Relaxed structures from a DFT study of SiI2OC(CH3)(CHC(CH3)(O)) adsorbed on Si-terminated NiSi2(111)

They can include metastable forms and reference structures, such as a clean host or a free molecule. Learned potentials proposed many of the starting structures, and made any amorphous part.

A slab (C5H7I2Ni48O2Si97), relaxed in rev-vdW-DF2 with the first 72 atoms held:
161
Lattice="13.3188 0 0 -6.6594 11.5344 0 0 0 27.5" pbc="T T F"
Si 2.22 0 6
Si 8.879 0 6
Si -1.11 1.922 6
Si 5.549 1.922 6
Si 2.22 3.845 6
Si 8.879 3.845 6
Si -1.11 5.767 6
Si 5.55 5.767 6
Si -4.44 7.69 6
Si 2.22 7.69 6
Si -1.11 9.612 6
Si 5.55 9.612 6
Ni 4.44 0 6.785
Ni 11.099 0 6.785
Ni 1.11 1.922 6.785
Ni 7.769 1.922 6.785
Ni -2.22 3.845 6.785
Ni 4.44 3.845 6.785
Ni 1.11 5.767 6.785
Ni 7.769 5.767 6.785
Ni -2.22 7.69 6.785
Ni 4.44 7.69 6.785
Ni -5.549 9.612 6.785
Ni 1.11 9.612 6.785
Si 0 0 7.57
Si 6.659 0 7.57
Si 3.33 1.922 7.57
Si 9.989 1.922 7.57
Si 0 3.845 7.57
Si 6.659 3.845 7.57
Si -3.33 5.767 7.57
Si 3.33 5.767 7.57
Si 0 7.69 7.57
Si 6.659 7.69 7.57
Si -3.33 9.612 7.57
Si 3.33 9.612 7.57
Si 4.44 0 9.139
Si 11.099 0 9.139
Si 1.11 1.922 9.139
Si 7.769 1.922 9.139
Si -2.22 3.845 9.139
Si 4.44 3.845 9.139
Si 1.11 5.767 9.139
Si 7.769 5.767 9.139
Si -2.22 7.69 9.139
Si 4.44 7.69 9.139
Si -5.549 9.612 9.139
Si 1.11 9.612 9.139
Ni 0 0 9.924
Ni 6.659 0 9.924
Ni 3.33 1.922 9.924
Ni 9.989 1.922 9.924
Ni 0 3.845 9.924
Ni 6.659 3.845 9.924
Ni -3.33 5.767 9.924
Ni 3.33 5.767 9.924
Ni 0 7.69 9.924
Ni 6.659 7.69 9.924
Ni -3.33 9.612 9.924
Ni 3.33 9.612 9.924
Si 2.22 0 10.709
Si 8.879 0 10.709
Si -1.11 1.922 10.709
Si 5.549 1.922 10.709
Si 2.22 3.845 10.709
Si 8.879 3.845 10.709
Si -1.11 5.767 10.709
Si 5.55 5.767 10.709
Si -4.44 7.69 10.709
Si 2.22 7.69 10.709
Si -1.11 9.612 10.709
Si 5.55 9.612 10.709
Si 0.006 0.014 12.284
Si 6.665 0.009 12.28
Si 3.33 1.936 12.274
Si 9.997 1.94 12.287
Si 6.665 3.847 12.279
Si 0.014 3.867 12.275
Si -3.321 5.778 12.277
Si 3.335 5.778 12.278
Si -0.003 7.702 12.278
Si 6.676 7.689 12.281
Si -3.318 9.625 12.278
Si 3.331 9.621 12.284
Ni -1.095 1.955 13.048
Ni 5.561 9.607 13.046
Ni 2.227 0.012 13.06
Ni 8.881 0.012 13.064
Ni 5.541 1.924 13.058
Ni 2.23 3.86 13.071
Ni 8.881 3.863 13.07
Ni -1.109 5.776 13.067
Ni 5.557 5.763 13.053
Ni -4.42 7.698 13.059
Ni 2.209 7.695 13.055
Ni -1.102 9.625 13.079
Si 11.116 0.009 13.786
Si 7.763 1.931 13.836
Si 4.437 7.686 13.806
Si -5.542 9.611 13.842
Si 4.436 0.004 13.869
Si 1.119 1.933 13.863
Si 4.446 3.847 13.863
Si -2.22 3.855 13.861
Si 1.105 5.773 13.866
Si 7.766 5.786 13.876
Si -2.212 7.694 13.869
Si 1.121 9.617 13.874
Si 2.22 0.007 15.445
Si -1.084 1.945 15.444
Si 5.551 1.923 15.443
Si 8.903 0.012 15.478
Si 2.231 3.86 15.456
Si 8.862 3.882 15.467
Si -1.118 5.769 15.452
Si 5.547 5.762 15.454
Si -4.41 7.696 15.459
Si 2.208 7.687 15.457
Si -1.078 9.628 15.465
Si 5.56 9.605 15.455
Ni 11.149 0.017 16.037
Ni 7.757 1.942 16.119
Ni 4.417 7.677 16.064
Ni -5.538 9.609 16.132
Ni 4.445 0 16.182
Ni 1.129 1.933 16.176
Ni 4.448 3.838 16.173
Ni 11.084 3.853 16.165
Ni 1.093 5.759 16.178
Ni 7.757 5.813 16.187
Ni -2.191 7.7 16.183
Ni 1.155 9.627 16.187
Si 6.685 0.013 16.925
Si 3.333 1.927 16.895
Si 9.991 1.899 16.876
Si -0.015 3.841 16.91
Si 6.67 3.864 16.923
Si 3.343 5.795 16.908
Si 9.979 5.775 16.932
Si 0.029 7.712 16.902
Si -3.341 9.615 16.893
Si 6.636 11.514 16.93
Si 6.61 7.723 16.958
Si 3.44 9.65 16.961
O 6.234 7.868 18.6
C 3.75 9.831 18.928
Si 9.962 1.161 19.113
H 1.927 8.714 19.343
C 6.224 9.036 19.326
O 3.091 11.074 19.31
H 3.435 7.743 19.401
H -4.973 9.3 19.384
C 5.179 9.892 19.395
C 2.986 8.717 19.645
H 5.365 10.748 20.046
C 7.493 9.252 20.085
I 12.069 2.056 20.162
I 8.06 2.102 20.403
H 3.044 8.872 20.733
H -5.854 10.176 20.676
H 7.675 8.396 20.755

A slab (C5H7I2Ni48O2Si97), relaxed in rev-vdW-DF2 with the first 72 atoms held:
161
Lattice="13.3188 0 0 -6.6594 11.5344 0 0 0 27.5" pbc="T T F"
Si 2.22 0 6
Si 8.879 0 6
Si -1.11 1.922 6
Si 5.549 1.922 6
Si 2.22 3.845 6
Si 8.879 3.845 6
Si -1.11 5.767 6
Si 5.55 5.767 6
Si -4.44 7.69 6
Si 2.22 7.69 6
Si -1.11 9.612 6
Si 5.55 9.612 6
Ni 4.44 0 6.785
Ni 11.099 0 6.785
Ni 1.11 1.922 6.785
Ni 7.769 1.922 6.785
Ni -2.22 3.845 6.785
Ni 4.44 3.845 6.785
Ni 1.11 5.767 6.785
Ni 7.769 5.767 6.785
Ni -2.22 7.69 6.785
Ni 4.44 7.69 6.785
Ni -5.549 9.612 6.785
Ni 1.11 9.612 6.785
Si 0 0 7.57
Si 6.659 0 7.57
Si 3.33 1.922 7.57
Si 9.989 1.922 7.57
Si 0 3.845 7.57
Si 6.659 3.845 7.57
Si -3.33 5.767 7.57
Si 3.33 5.767 7.57
Si 0 7.69 7.57
Si 6.659 7.69 7.57
Si -3.33 9.612 7.57
Si 3.33 9.612 7.57
Si 4.44 0 9.139
Si 11.099 0 9.139
Si 1.11 1.922 9.139
Si 7.769 1.922 9.139
Si -2.22 3.845 9.139
Si 4.44 3.845 9.139
Si 1.11 5.767 9.139
Si 7.769 5.767 9.139
Si -2.22 7.69 9.139
Si 4.44 7.69 9.139
Si -5.549 9.612 9.139
Si 1.11 9.612 9.139
Ni 0 0 9.924
Ni 6.659 0 9.924
Ni 3.33 1.922 9.924
Ni 9.989 1.922 9.924
Ni 0 3.845 9.924
Ni 6.659 3.845 9.924
Ni -3.33 5.767 9.924
Ni 3.33 5.767 9.924
Ni 0 7.69 9.924
Ni 6.659 7.69 9.924
Ni -3.33 9.612 9.924
Ni 3.33 9.612 9.924
Si 2.22 0 10.709
Si 8.879 0 10.709
Si -1.11 1.922 10.709
Si 5.549 1.922 10.709
Si 2.22 3.845 10.709
Si 8.879 3.845 10.709
Si -1.11 5.767 10.709
Si 5.55 5.767 10.709
Si -4.44 7.69 10.709
Si 2.22 7.69 10.709
Si -1.11 9.612 10.709
Si 5.55 9.612 10.709
Si 0.014 0.011 12.284
Si 6.651 0.01 12.279
Si 3.337 1.933 12.279
Si 9.994 1.933 12.287
Si 6.666 3.849 12.274
Si 0.015 3.867 12.278
Si -3.324 5.78 12.279
Si 3.34 5.777 12.278
Si 0.004 7.704 12.274
Si 6.67 7.692 12.28
Si -3.328 9.621 12.277
Si 3.331 9.617 12.285
Ni 8.861 0.004 13.048
Ni -1.087 1.948 13.045
Ni 2.233 0.008 13.069
Ni 5.551 1.934 13.076
Ni 2.235 3.856 13.066
Ni 8.881 3.857 13.062
Ni -1.105 5.788 13.062
Ni 5.559 5.763 13.061
Ni -4.434 7.698 13.074
Ni 2.217 7.689 13.065
Ni -1.113 9.617 13.069
Ni 5.563 9.611 13.05
Si 11.102 0.015 13.746
Si 1.122 1.928 13.848
Si -2.216 3.855 13.832
Si 4.445 7.688 13.825
Si 1.106 9.612 13.849
Si 4.443 0.005 13.871
Si 7.772 1.932 13.866
Si 4.444 3.85 13.87
Si 1.109 5.765 13.865
Si 7.772 5.771 13.865
Si -2.219 7.696 13.867
Si -5.543 9.623 13.866
Si 2.228 3.852 15.449
Si -1.103 5.784 15.443
Si 5.562 5.769 15.445
Si 2.225 0.012 15.475
Si 8.862 0.002 15.46
Si -1.096 1.929 15.457
Si 5.564 1.932 15.461
Si 8.88 3.864 15.458
Si -4.448 7.713 15.459
Si 2.216 7.685 15.457
Si -1.111 9.621 15.451
Si 5.555 9.618 15.464
Ni 11.084 0.011 15.978
Ni 1.119 1.928 16.147
Ni -2.212 3.858 16.12
Ni 4.446 7.683 16.106
Ni 4.458 0.01 16.183
Ni 7.791 1.936 16.178
Ni 4.451 3.852 16.185
Ni 1.108 5.763 16.184
Ni 7.771 5.785 16.179
Ni -2.223 7.701 16.179
Ni -5.557 9.644 16.175
Ni 1.102 9.61 16.151
Si 6.687 0.009 16.929
Si 3.322 1.93 16.904
Si 10.035 1.905 16.914
Si -0.01 3.83 16.904
Si 6.679 3.848 16.918
Si -3.319 5.763 16.887
Si 3.341 5.788 16.9
Si 0.009 7.701 16.908
Si 6.651 7.715 16.92
Si -3.34 9.628 16.906
Si 3.349 9.64 16.86
Si 13.224 0.044 16.975
O 10.27 1.716 18.573
C 12.913 0.131 18.957
Si 3.878 9.907 19.14
H 1.716 0.429 19.327
C 11.336 2.171 19.308
H 10.719 4.22 19.345
H -5.461 10.25 19.348
C -0.813 1.5 19.421
O 5.311 10.651 19.355
C -5.747 11.273 19.629
H -0.063 2.001 20.038
C 11.031 3.429 20.049
I 4.251 7.693 20.245
I 1.989 10.938 20.395
H -1.427 3.782 20.631
H 10.182 3.25 20.73
H -5.864 11.322 20.723

A slab (C5H7I2Ni48O2Si97), relaxed in rev-vdW-DF2 with the first 72 atoms held:
161
Lattice="13.3188 0 0 -6.6594 11.5344 0 0 0 27.5" pbc="T T F"
Si 2.22 0 6
Si 8.879 0 6
Si -1.11 1.922 6
Si 5.549 1.922 6
Si 2.22 3.845 6
Si 8.879 3.845 6
Si -1.11 5.767 6
Si 5.55 5.767 6
Si -4.44 7.69 6
Si 2.22 7.69 6
Si -1.11 9.612 6
Si 5.55 9.612 6
Ni 4.44 0 6.785
Ni 11.099 0 6.785
Ni 1.11 1.922 6.785
Ni 7.769 1.922 6.785
Ni -2.22 3.845 6.785
Ni 4.44 3.845 6.785
Ni 1.11 5.767 6.785
Ni 7.769 5.767 6.785
Ni -2.22 7.69 6.785
Ni 4.44 7.69 6.785
Ni -5.549 9.612 6.785
Ni 1.11 9.612 6.785
Si 0 0 7.57
Si 6.659 0 7.57
Si 3.33 1.922 7.57
Si 9.989 1.922 7.57
Si 0 3.845 7.57
Si 6.659 3.845 7.57
Si -3.33 5.767 7.57
Si 3.33 5.767 7.57
Si 0 7.69 7.57
Si 6.659 7.69 7.57
Si -3.33 9.612 7.57
Si 3.33 9.612 7.57
Si 4.44 0 9.139
Si 11.099 0 9.139
Si 1.11 1.922 9.139
Si 7.769 1.922 9.139
Si -2.22 3.845 9.139
Si 4.44 3.845 9.139
Si 1.11 5.767 9.139
Si 7.769 5.767 9.139
Si -2.22 7.69 9.139
Si 4.44 7.69 9.139
Si -5.549 9.612 9.139
Si 1.11 9.612 9.139
Ni 0 0 9.924
Ni 6.659 0 9.924
Ni 3.33 1.922 9.924
Ni 9.989 1.922 9.924
Ni 0 3.845 9.924
Ni 6.659 3.845 9.924
Ni -3.33 5.767 9.924
Ni 3.33 5.767 9.924
Ni 0 7.69 9.924
Ni 6.659 7.69 9.924
Ni -3.33 9.612 9.924
Ni 3.33 9.612 9.924
Si 2.22 0 10.709
Si 8.879 0 10.709
Si -1.11 1.922 10.709
Si 5.549 1.922 10.709
Si 2.22 3.845 10.709
Si 8.879 3.845 10.709
Si -1.11 5.767 10.709
Si 5.55 5.767 10.709
Si -4.44 7.69 10.709
Si 2.22 7.69 10.709
Si -1.11 9.612 10.709
Si 5.55 9.612 10.709
Si 0.004 0.011 12.281
Si 6.66 0.011 12.285
Si 3.329 1.935 12.279
Si 9.998 1.943 12.285
Si 0.008 3.864 12.273
Si 6.668 3.859 12.287
Si -3.317 5.784 12.276
Si 3.34 5.774 12.274
Si 0.006 7.695 12.284
Si 6.673 7.693 12.273
Si -3.327 9.623 12.276
Si 3.336 9.616 12.288
Ni 5.565 9.603 13.047
Ni 2.22 0.008 13.062
Ni 8.881 0.015 13.057
Ni -1.096 1.95 13.054
Ni 5.545 1.933 13.064
Ni 2.22 3.857 13.063
Ni 8.896 3.871 13.055
Ni -1.104 5.77 13.077
Ni 5.555 5.784 13.071
Ni -4.43 7.701 13.068
Ni 2.23 7.683 13.055
Ni -1.112 9.618 13.059
Si 4.436 0.004 13.849
Si 11.115 0.006 13.787
Si 7.776 1.944 13.815
Si 1.119 9.611 13.825
Si 1.114 1.932 13.866
Si -2.217 3.849 13.881
Si 4.437 3.858 13.854
Si 1.113 5.772 13.871
Si 7.775 5.775 13.867
Si -2.216 7.689 13.864
Si 4.44 7.699 13.881
Si -5.547 9.614 13.862
Si 2.222 0.006 15.445
Si 2.224 3.861 15.446
Si -1.112 9.598 15.45
Si 5.564 9.611 15.448
Si 8.893 0.017 15.476
Si -1.097 1.938 15.46
Si 5.548 1.941 15.46
Si 8.887 3.859 15.464
Si -1.112 5.759 15.465
Si 5.549 5.788 15.459
Si -4.427 7.7 15.451
Si 2.219 7.68 15.456
Ni 11.135 0.007 16.032
Ni 4.443 0 16.144
Ni 7.772 1.953 16.084
Ni 1.122 9.606 16.099
Ni 1.132 1.936 16.178
Ni 11.09 3.825 16.194
Ni 4.435 3.87 16.158
Ni 1.103 5.764 16.186
Ni 7.77 5.789 16.177
Ni -2.214 7.681 16.18
Ni 4.427 7.719 16.193
Ni -5.533 9.616 16.173
Si 6.681 0.004 16.86
Si 13.294 0.008 16.893
Si 3.35 1.925 16.906
Si -0.007 3.84 16.909
Si 6.676 3.83 16.921
Si -3.324 5.765 16.905
Si 3.335 5.788 16.918
Si 0.027 7.727 16.924
Si 6.655 7.702 16.899
Si -3.31 9.627 16.911
Si 9.968 1.841 17.012
Si 3.312 9.695 16.973
O 3.227 10.12 18.613
C 9.851 1.543 19.02
Si 7.114 0.419 19.125
H 5.701 9.224 19.201
H 9.309 3.631 19.318
C 4.205 10.753 19.345
O 8.543 1.112 19.426
H 11.06 3.304 19.439
C 10.875 0.561 19.497
C 10.06 2.909 19.672
I 5.414 2.068 19.977
C 5.191 9.827 19.973
H 11.69 0.975 20.096
I 0.153 9.896 20.49
H 4.669 9.118 20.637
H 5.947 10.373 20.551
H 9.958 2.806 20.765

A slab (C5H7I2Ni48O2Si97), relaxed in rev-vdW-DF2 with the first 72 atoms held:
161
Lattice="13.3188 0 0 -6.6594 11.5344 0 0 0 27.5" pbc="T T F"
Si 2.22 0 6
Si 8.879 0 6
Si -1.11 1.922 6
Si 5.549 1.922 6
Si 2.22 3.845 6
Si 8.879 3.845 6
Si -1.11 5.767 6
Si 5.55 5.767 6
Si -4.44 7.69 6
Si 2.22 7.69 6
Si -1.11 9.612 6
Si 5.55 9.612 6
Ni 4.44 0 6.785
Ni 11.099 0 6.785
Ni 1.11 1.922 6.785
Ni 7.769 1.922 6.785
Ni -2.22 3.845 6.785
Ni 4.44 3.845 6.785
Ni 1.11 5.767 6.785
Ni 7.769 5.767 6.785
Ni -2.22 7.69 6.785
Ni 4.44 7.69 6.785
Ni -5.549 9.612 6.785
Ni 1.11 9.612 6.785
Si 0 0 7.57
Si 6.659 0 7.57
Si 3.33 1.922 7.57
Si 9.989 1.922 7.57
Si 0 3.845 7.57
Si 6.659 3.845 7.57
Si -3.33 5.767 7.57
Si 3.33 5.767 7.57
Si 0 7.69 7.57
Si 6.659 7.69 7.57
Si -3.33 9.612 7.57
Si 3.33 9.612 7.57
Si 4.44 0 9.139
Si 11.099 0 9.139
Si 1.11 1.922 9.139
Si 7.769 1.922 9.139
Si -2.22 3.845 9.139
Si 4.44 3.845 9.139
Si 1.11 5.767 9.139
Si 7.769 5.767 9.139
Si -2.22 7.69 9.139
Si 4.44 7.69 9.139
Si -5.549 9.612 9.139
Si 1.11 9.612 9.139
Ni 0 0 9.924
Ni 6.659 0 9.924
Ni 3.33 1.922 9.924
Ni 9.989 1.922 9.924
Ni 0 3.845 9.924
Ni 6.659 3.845 9.924
Ni -3.33 5.767 9.924
Ni 3.33 5.767 9.924
Ni 0 7.69 9.924
Ni 6.659 7.69 9.924
Ni -3.33 9.612 9.924
Ni 3.33 9.612 9.924
Si 2.22 0 10.709
Si 8.879 0 10.709
Si -1.11 1.922 10.709
Si 5.549 1.922 10.709
Si 2.22 3.845 10.709
Si 8.879 3.845 10.709
Si -1.11 5.767 10.709
Si 5.55 5.767 10.709
Si -4.44 7.69 10.709
Si 2.22 7.69 10.709
Si -1.11 9.612 10.709
Si 5.55 9.612 10.709
Si 0.011 0.005 12.279
Si 6.661 0.007 12.284
Si 3.33 1.935 12.274
Si 9.998 1.928 12.285
Si 0.008 3.859 12.287
Si 6.659 3.852 12.288
Si -3.317 5.785 12.285
Si 3.326 5.78 12.273
Si 0.008 7.709 12.276
Si 6.667 7.698 12.281
Si -3.317 9.628 12.273
Si 3.338 9.62 12.276
Ni 5.534 5.776 13.047
Ni 2.23 0.006 13.063
Ni 8.885 0 13.059
Ni -1.098 1.923 13.064
Ni 5.538 1.927 13.055
Ni 2.231 3.858 13.071
Ni 8.891 3.853 13.057
Ni -1.096 5.794 13.055
Ni -4.423 7.715 13.054
Ni 2.225 7.703 13.068
Ni -1.11 9.618 13.078
Ni 5.556 9.616 13.062
Si 7.764 1.929 13.824
Si -2.204 3.861 13.816
Si 7.766 5.783 13.787
Si 4.445 11.533 13.849
Si 4.442 0.004 13.871
Si 1.123 1.926 13.854
Si 4.447 3.849 13.881
Si 1.113 5.776 13.867
Si -2.218 7.693 13.881
Si 4.44 7.692 13.862
Si -5.543 9.62 13.866
Si 1.107 9.615 13.864
Si 2.231 0.01 15.446
Si 5.541 5.778 15.447
Si 5.553 9.616 15.446
Si 2.209 11.524 15.449
Si -1.094 1.93 15.461
Si 5.541 1.916 15.456
Si 2.237 3.854 15.459
Si 8.887 3.864 15.476
Si -1.102 5.78 15.465
Si -4.433 7.707 15.46
Si 2.222 7.704 15.451
Si -1.117 9.605 15.465
Ni 7.756 5.801 16.033
Ni 11.097 0.002 16.144
Ni 7.758 1.928 16.097
Ni -2.195 3.862 16.085
Ni 1.134 1.93 16.158
Ni 4.471 3.848 16.192
Ni 1.128 5.778 16.176
Ni -2.233 7.67 16.194
Ni 4.434 7.705 16.173
Ni -5.549 9.637 16.179
Ni 1.099 9.612 16.179
Ni -2.22 11.526 16.186
Si -0.008 0.018 16.906
Si 6.678 0.041 16.924
Si 3.345 1.937 16.918
Si 9.98 1.942 16.86
Si -0.021 3.851 16.921
Si 3.342 5.768 16.899
Si -0.005 7.692 16.905
Si 6.679 7.671 16.894
Si -3.33 9.602 16.909
Si 3.333 9.635 16.911
Si 6.74 3.868 16.97
Si 9.928 5.707 17.014
O 7.155 4 18.61
C 9.728 5.455 19.022
Si 10.121 2.523 19.126
H 5.138 5.694 19.206
C 7.21 5.161 19.347
H -1.513 6.04 19.32
O 10.019 4.108 19.428
H -2.679 7.386 19.444
C 8.365 5.844 19.501
C -2.515 6.324 19.675
I -0.921 1.868 19.974
C 5.914 5.544 19.977
H 8.313 6.754 20.105
I 8.488 1.238 20.494
H 5.56 4.73 20.63
H 6.009 6.465 20.566
H -2.552 6.182 20.767
